Relaxed structures from a DFT study of CH3NC adsorbed on Ir(111)

They can include metastable forms and reference structures, such as a clean host or a free molecule. Learned potentials proposed many of the starting structures, and made any amorphous part.

A slab (C2H3Ir96N), relaxed in rev-vdW-DF2 with the first 64 atoms held:
102
Lattice="10.9144 0 0 -5.4572 9.4522 0 0 0 30" pbc="T T F"
Ir 1.364 0.788 6
Ir 4.093 0.788 6
Ir 6.822 0.788 6
Ir 9.55 0.788 6
Ir 0 3.151 6
Ir 2.729 3.151 6
Ir 5.457 3.151 6
Ir 8.186 3.151 6
Ir -1.364 5.514 6
Ir 1.364 5.514 6
Ir 4.093 5.514 6
Ir 6.822 5.514 6
Ir -2.729 7.877 6
Ir 0 7.877 6
Ir 2.729 7.877 6
Ir 5.457 7.877 6
Ir 0 0 8.228
Ir 2.729 0 8.228
Ir 5.457 0 8.228
Ir 8.186 0 8.228
Ir -1.364 2.363 8.228
Ir 1.364 2.363 8.228
Ir 4.093 2.363 8.228
Ir 6.822 2.363 8.228
Ir -2.729 4.726 8.228
Ir 0 4.726 8.228
Ir 2.729 4.726 8.228
Ir 5.457 4.726 8.228
Ir -4.093 7.089 8.228
Ir -1.364 7.089 8.228
Ir 1.364 7.089 8.228
Ir 4.093 7.089 8.228
Ir 0 1.575 10.456
Ir 2.729 1.575 10.456
Ir 5.457 1.575 10.456
Ir 8.186 1.575 10.456
Ir -1.364 3.938 10.456
Ir 1.364 3.938 10.456
Ir 4.093 3.938 10.456
Ir 6.822 3.938 10.456
Ir -2.729 6.301 10.456
Ir 0 6.301 10.456
Ir 2.729 6.301 10.456
Ir 5.457 6.301 10.456
Ir -4.093 8.665 10.456
Ir -1.364 8.665 10.456
Ir 1.364 8.665 10.456
Ir 4.093 8.665 10.456
Ir 1.364 0.788 12.684
Ir 4.093 0.788 12.684
Ir 6.822 0.788 12.684
Ir 9.55 0.788 12.684
Ir 0 3.151 12.684
Ir 2.729 3.151 12.684
Ir 5.457 3.151 12.684
Ir 8.186 3.151 12.684
Ir -1.364 5.514 12.684
Ir 1.364 5.514 12.684
Ir 4.093 5.514 12.684
Ir 6.822 5.514 12.684
Ir -2.729 7.877 12.684
Ir 0 7.877 12.684
Ir 2.729 7.877 12.684
Ir 5.457 7.877 12.684
Ir 0.005 -0.001 14.896
Ir 2.731 0.002 14.9
Ir 5.46 0.004 14.896
Ir 8.19 0 14.905
Ir -1.36 2.362 14.895
Ir 1.373 2.364 14.896
Ir 4.11 2.365 14.901
Ir 6.823 2.367 14.893
Ir 0.002 4.723 14.905
Ir 2.747 4.726 14.907
Ir 5.461 4.718 14.889
Ir 8.177 4.719 14.904
Ir -1.366 7.084 14.893
Ir 1.371 7.085 14.893
Ir 4.108 7.079 14.923
Ir 6.817 7.08 14.925
Ir 5.472 1.526 17.075
Ir 0.014 1.574 17.08
Ir 2.739 1.572 17.086
Ir 8.197 1.576 17.087
Ir -1.349 3.93 17.085
Ir 1.372 3.929 17.084
Ir -2.684 6.311 17.075
Ir 0.009 6.3 17.08
Ir 2.7 6.315 17.079
Ir -4.073 8.684 17.08
Ir -1.353 8.657 17.08
Ir 1.373 8.656 17.081
Ir 4.097 8.686 17.082
Ir 4.046 3.898 17.164
Ir 6.885 3.901 17.176
Ir 5.467 6.367 17.151
C 5.466 4.651 18.401
N 5.514 5.611 19.281
H 3.455 5.855 19.756
C 4.456 5.938 20.223
H 4.609 6.961 20.587
H 4.515 5.24 21.074

A slab (C2H3Ir96N), relaxed in rev-vdW-DF2 with the first 64 atoms held:
102
Lattice="10.9144 0 0 -5.4572 9.4522 0 0 0 30" pbc="T T F"
Ir 1.364 0.788 6
Ir 4.093 0.788 6
Ir 6.822 0.788 6
Ir 9.55 0.788 6
Ir 0 3.151 6
Ir 2.729 3.151 6
Ir 5.457 3.151 6
Ir 8.186 3.151 6
Ir -1.364 5.514 6
Ir 1.364 5.514 6
Ir 4.093 5.514 6
Ir 6.822 5.514 6
Ir -2.729 7.877 6
Ir 0 7.877 6
Ir 2.729 7.877 6
Ir 5.457 7.877 6
Ir 0 0 8.228
Ir 2.729 0 8.228
Ir 5.457 0 8.228
Ir 8.186 0 8.228
Ir -1.364 2.363 8.228
Ir 1.364 2.363 8.228
Ir 4.093 2.363 8.228
Ir 6.822 2.363 8.228
Ir -2.729 4.726 8.228
Ir 0 4.726 8.228
Ir 2.729 4.726 8.228
Ir 5.457 4.726 8.228
Ir -4.093 7.089 8.228
Ir -1.364 7.089 8.228
Ir 1.364 7.089 8.228
Ir 4.093 7.089 8.228
Ir 0 1.575 10.456
Ir 2.729 1.575 10.456
Ir 5.457 1.575 10.456
Ir 8.186 1.575 10.456
Ir -1.364 3.938 10.456
Ir 1.364 3.938 10.456
Ir 4.093 3.938 10.456
Ir 6.822 3.938 10.456
Ir -2.729 6.301 10.456
Ir 0 6.301 10.456
Ir 2.729 6.301 10.456
Ir 5.457 6.301 10.456
Ir -4.093 8.665 10.456
Ir -1.364 8.665 10.456
Ir 1.364 8.665 10.456
Ir 4.093 8.665 10.456
Ir 1.364 0.788 12.684
Ir 4.093 0.788 12.684
Ir 6.822 0.788 12.684
Ir 9.55 0.788 12.684
Ir 0 3.151 12.684
Ir 2.729 3.151 12.684
Ir 5.457 3.151 12.684
Ir 8.186 3.151 12.684
Ir -1.364 5.514 12.684
Ir 1.364 5.514 12.684
Ir 4.093 5.514 12.684
Ir 6.822 5.514 12.684
Ir -2.729 7.877 12.684
Ir 0 7.877 12.684
Ir 2.729 7.877 12.684
Ir 5.457 7.877 12.684
Ir 5.469 0.001 14.899
Ir 8.191 0.013 14.917
Ir 10.912 0.001 14.899
Ir 1.362 2.359 14.903
Ir 4.102 2.36 14.904
Ir 6.837 2.354 14.916
Ir 9.542 2.352 14.917
Ir -2.723 4.716 14.899
Ir 0.001 4.717 14.902
Ir 2.732 4.724 14.898
Ir 5.464 4.719 14.904
Ir -4.088 7.087 14.9
Ir -1.36 7.087 14.899
Ir 1.372 7.093 14.902
Ir 4.095 7.093 14.903
Ir -2.724 9.449 14.9
Ir 0.038 1.567 17.08
Ir 2.742 1.567 17.082
Ir 5.445 1.566 17.08
Ir 1.379 3.933 17.082
Ir 4.1 3.934 17.084
Ir -1.345 3.953 17.078
Ir 6.823 3.954 17.079
Ir -2.715 6.298 17.082
Ir 0.013 6.294 17.085
Ir 2.741 6.292 17.082
Ir 5.471 6.294 17.082
Ir 1.362 8.641 17.078
Ir 4.119 8.636 17.08
Ir -4.08 8.657 17.084
Ir -1.354 8.655 17.082
Ir 8.197 1.569 17.265
C 8.213 1.57 19.152
N 8.223 1.572 20.327
C 8.256 1.587 21.735
H 8.675 0.643 22.111
H 7.239 1.711 22.133
H 8.881 2.421 22.087

A slab (C2H3Ir96N), relaxed in rev-vdW-DF2 with the first 64 atoms held:
102
Lattice="10.9144 0 0 -5.4572 9.4522 0 0 0 30" pbc="T T F"
Ir 1.364 0.788 6
Ir 4.093 0.788 6
Ir 6.822 0.788 6
Ir 9.55 0.788 6
Ir 0 3.151 6
Ir 2.729 3.151 6
Ir 5.457 3.151 6
Ir 8.186 3.151 6
Ir -1.364 5.514 6
Ir 1.364 5.514 6
Ir 4.093 5.514 6
Ir 6.822 5.514 6
Ir -2.729 7.877 6
Ir 0 7.877 6
Ir 2.729 7.877 6
Ir 5.457 7.877 6
Ir 0 0 8.228
Ir 2.729 0 8.228
Ir 5.457 0 8.228
Ir 8.186 0 8.228
Ir -1.364 2.363 8.228
Ir 1.364 2.363 8.228
Ir 4.093 2.363 8.228
Ir 6.822 2.363 8.228
Ir -2.729 4.726 8.228
Ir 0 4.726 8.228
Ir 2.729 4.726 8.228
Ir 5.457 4.726 8.228
Ir -4.093 7.089 8.228
Ir -1.364 7.089 8.228
Ir 1.364 7.089 8.228
Ir 4.093 7.089 8.228
Ir 0 1.575 10.456
Ir 2.729 1.575 10.456
Ir 5.457 1.575 10.456
Ir 8.186 1.575 10.456
Ir -1.364 3.938 10.456
Ir 1.364 3.938 10.456
Ir 4.093 3.938 10.456
Ir 6.822 3.938 10.456
Ir -2.729 6.301 10.456
Ir 0 6.301 10.456
Ir 2.729 6.301 10.456
Ir 5.457 6.301 10.456
Ir -4.093 8.665 10.456
Ir -1.364 8.665 10.456
Ir 1.364 8.665 10.456
Ir 4.093 8.665 10.456
Ir 1.364 0.788 12.684
Ir 4.093 0.788 12.684
Ir 6.822 0.788 12.684
Ir 9.55 0.788 12.684
Ir 0 3.151 12.684
Ir 2.729 3.151 12.684
Ir 5.457 3.151 12.684
Ir 8.186 3.151 12.684
Ir -1.364 5.514 12.684
Ir 1.364 5.514 12.684
Ir 4.093 5.514 12.684
Ir 6.822 5.514 12.684
Ir -2.729 7.877 12.684
Ir 0 7.877 12.684
Ir 2.729 7.877 12.684
Ir 5.457 7.877 12.684
Ir 5.467 0.001 14.9
Ir 10.911 0 14.899
Ir 1.368 2.361 14.895
Ir 4.096 2.36 14.898
Ir 6.828 2.357 14.905
Ir 9.551 2.352 14.915
Ir -2.723 4.726 14.898
Ir 0.004 4.729 14.899
Ir 2.732 4.729 14.897
Ir 5.461 4.728 14.902
Ir -4.089 7.089 14.898
Ir -1.357 7.09 14.899
Ir 1.379 7.096 14.907
Ir 4.092 7.095 14.898
Ir -2.727 9.449 14.905
Ir 2.729 9.446 14.894
Ir 0.041 1.587 17.081
Ir 2.74 1.572 17.083
Ir 5.438 1.589 17.078
Ir 8.194 1.617 17.119
Ir -1.347 3.942 17.083
Ir 1.376 3.933 17.081
Ir 4.105 3.932 17.082
Ir 6.835 3.943 17.08
Ir -2.713 6.297 17.081
Ir 0.011 6.301 17.083
Ir 2.744 6.258 17.077
Ir 5.473 6.295 17.086
Ir -4.078 8.658 17.086
Ir -1.35 8.655 17.082
Ir 1.343 8.646 17.172
Ir 4.154 8.63 17.151
C 2.75 9.363 18.492
N 8.192 0.237 19.7
H 10.204 0.757 20.058
C 9.299 0.433 20.603
H 4.062 8.933 21.115
H 9.026 1.177 21.361

A slab (C2H3Ir96N), relaxed in rev-vdW-DF2 with the first 64 atoms held:
102
Lattice="10.9144 0 0 -5.4572 9.4522 0 0 0 30" pbc="T T F"
Ir 1.364 0.788 6
Ir 4.093 0.788 6
Ir 6.822 0.788 6
Ir 9.55 0.788 6
Ir 0 3.151 6
Ir 2.729 3.151 6
Ir 5.457 3.151 6
Ir 8.186 3.151 6
Ir -1.364 5.514 6
Ir 1.364 5.514 6
Ir 4.093 5.514 6
Ir 6.822 5.514 6
Ir -2.729 7.877 6
Ir 0 7.877 6
Ir 2.729 7.877 6
Ir 5.457 7.877 6
Ir 0 0 8.228
Ir 2.729 0 8.228
Ir 5.457 0 8.228
Ir 8.186 0 8.228
Ir -1.364 2.363 8.228
Ir 1.364 2.363 8.228
Ir 4.093 2.363 8.228
Ir 6.822 2.363 8.228
Ir -2.729 4.726 8.228
Ir 0 4.726 8.228
Ir 2.729 4.726 8.228
Ir 5.457 4.726 8.228
Ir -4.093 7.089 8.228
Ir -1.364 7.089 8.228
Ir 1.364 7.089 8.228
Ir 4.093 7.089 8.228
Ir 0 1.575 10.456
Ir 2.729 1.575 10.456
Ir 5.457 1.575 10.456
Ir 8.186 1.575 10.456
Ir -1.364 3.938 10.456
Ir 1.364 3.938 10.456
Ir 4.093 3.938 10.456
Ir 6.822 3.938 10.456
Ir -2.729 6.301 10.456
Ir 0 6.301 10.456
Ir 2.729 6.301 10.456
Ir 5.457 6.301 10.456
Ir -4.093 8.665 10.456
Ir -1.364 8.665 10.456
Ir 1.364 8.665 10.456
Ir 4.093 8.665 10.456
Ir 1.364 0.788 12.684
Ir 4.093 0.788 12.684
Ir 6.822 0.788 12.684
Ir 9.55 0.788 12.684
Ir 0 3.151 12.684
Ir 2.729 3.151 12.684
Ir 5.457 3.151 12.684
Ir 8.186 3.151 12.684
Ir -1.364 5.514 12.684
Ir 1.364 5.514 12.684
Ir 4.093 5.514 12.684
Ir 6.822 5.514 12.684
Ir -2.729 7.877 12.684
Ir 0 7.877 12.684
Ir 2.729 7.877 12.684
Ir 5.457 7.877 12.684
Ir 0.003 0.004 14.903
Ir 8.194 0.004 14.902
Ir -1.359 2.375 14.917
Ir 1.362 2.364 14.899
Ir 4.097 2.36 14.899
Ir 6.833 2.363 14.899
Ir -2.713 4.717 14.916
Ir -0.008 4.715 14.917
Ir 2.727 4.722 14.903
Ir 5.467 4.723 14.904
Ir -4.086 7.082 14.904
Ir -1.359 7.079 14.899
Ir 1.365 7.08 14.902
Ir 4.097 7.087 14.898
Ir -2.724 9.45 14.899
Ir 0.004 9.45 14.899
Ir 0.027 1.546 17.079
Ir 2.742 1.568 17.084
Ir 5.467 1.566 17.081
Ir 8.183 1.551 17.078
Ir 1.403 3.93 17.079
Ir 4.106 3.93 17.082
Ir 6.809 3.929 17.079
Ir -2.726 6.317 17.08
Ir 0.02 6.315 17.077
Ir 2.743 6.295 17.082
Ir 5.464 6.297 17.083
Ir -4.079 8.657 17.082
Ir -1.351 8.66 17.081
Ir 1.377 8.657 17.085
Ir 4.105 8.655 17.082
Ir -1.353 3.932 17.265
C -1.332 3.914 19.152
N -1.318 3.902 20.326
C -1.27 3.855 21.734
H 9.181 2.925 22.093
H -0.225 3.889 22.075
H -1.812 4.712 22.158

A slab (C2H3Ir96N), relaxed in rev-vdW-DF2 with the first 64 atoms held:
102
Lattice="10.9144 0 0 -5.4572 9.4522 0 0 0 30" pbc="T T F"
Ir 1.364 0.788 6
Ir 4.093 0.788 6
Ir 6.822 0.788 6
Ir 9.55 0.788 6
Ir 0 3.151 6
Ir 2.729 3.151 6
Ir 5.457 3.151 6
Ir 8.186 3.151 6
Ir -1.364 5.514 6
Ir 1.364 5.514 6
Ir 4.093 5.514 6
Ir 6.822 5.514 6
Ir -2.729 7.877 6
Ir 0 7.877 6
Ir 2.729 7.877 6
Ir 5.457 7.877 6
Ir 0 0 8.228
Ir 2.729 0 8.228
Ir 5.457 0 8.228
Ir 8.186 0 8.228
Ir -1.364 2.363 8.228
Ir 1.364 2.363 8.228
Ir 4.093 2.363 8.228
Ir 6.822 2.363 8.228
Ir -2.729 4.726 8.228
Ir 0 4.726 8.228
Ir 2.729 4.726 8.228
Ir 5.457 4.726 8.228
Ir -4.093 7.089 8.228
Ir -1.364 7.089 8.228
Ir 1.364 7.089 8.228
Ir 4.093 7.089 8.228
Ir 0 1.575 10.456
Ir 2.729 1.575 10.456
Ir 5.457 1.575 10.456
Ir 8.186 1.575 10.456
Ir -1.364 3.938 10.456
Ir 1.364 3.938 10.456
Ir 4.093 3.938 10.456
Ir 6.822 3.938 10.456
Ir -2.729 6.301 10.456
Ir 0 6.301 10.456
Ir 2.729 6.301 10.456
Ir 5.457 6.301 10.456
Ir -4.093 8.665 10.456
Ir -1.364 8.665 10.456
Ir 1.364 8.665 10.456
Ir 4.093 8.665 10.456
Ir 1.364 0.788 12.684
Ir 4.093 0.788 12.684
Ir 6.822 0.788 12.684
Ir 9.55 0.788 12.684
Ir 0 3.151 12.684
Ir 2.729 3.151 12.684
Ir 5.457 3.151 12.684
Ir 8.186 3.151 12.684
Ir -1.364 5.514 12.684
Ir 1.364 5.514 12.684
Ir 4.093 5.514 12.684
Ir 6.822 5.514 12.684
Ir -2.729 7.877 12.684
Ir 0 7.877 12.684
Ir 2.729 7.877 12.684
Ir 5.457 7.877 12.684
Ir 5.465 0.004 14.902
Ir 8.188 0.004 14.903
Ir 1.369 2.36 14.9
Ir 4.105 2.363 14.899
Ir 6.827 2.375 14.917
Ir 9.548 2.365 14.899
Ir -0.002 4.722 14.903
Ir 2.738 4.723 14.904
Ir 5.473 4.717 14.916
Ir 8.178 4.715 14.917
Ir -4.087 7.079 14.899
Ir -1.364 7.08 14.902
Ir 1.368 7.087 14.898
Ir 4.1 7.082 14.904
Ir -5.453 9.45 14.9
Ir -2.724 9.45 14.899
Ir 8.212 1.546 17.08
Ir 0.013 1.568 17.084
Ir 2.739 1.566 17.082
Ir 5.455 1.552 17.078
Ir -1.326 3.93 17.08
Ir 1.378 3.93 17.082
Ir 4.081 3.929 17.08
Ir -2.709 6.316 17.077
Ir 0.015 6.296 17.082
Ir 2.736 6.297 17.084
Ir 5.459 6.317 17.079
Ir -4.08 8.661 17.082
Ir -1.352 8.657 17.085
Ir 1.377 8.655 17.082
Ir 4.107 8.657 17.082
Ir 6.833 3.932 17.265
C 6.858 3.929 19.151
N 6.875 3.927 20.326
C 6.942 3.933 21.734
H 6.81 2.912 22.12
H 7.92 4.315 22.06
H 6.151 4.576 22.145
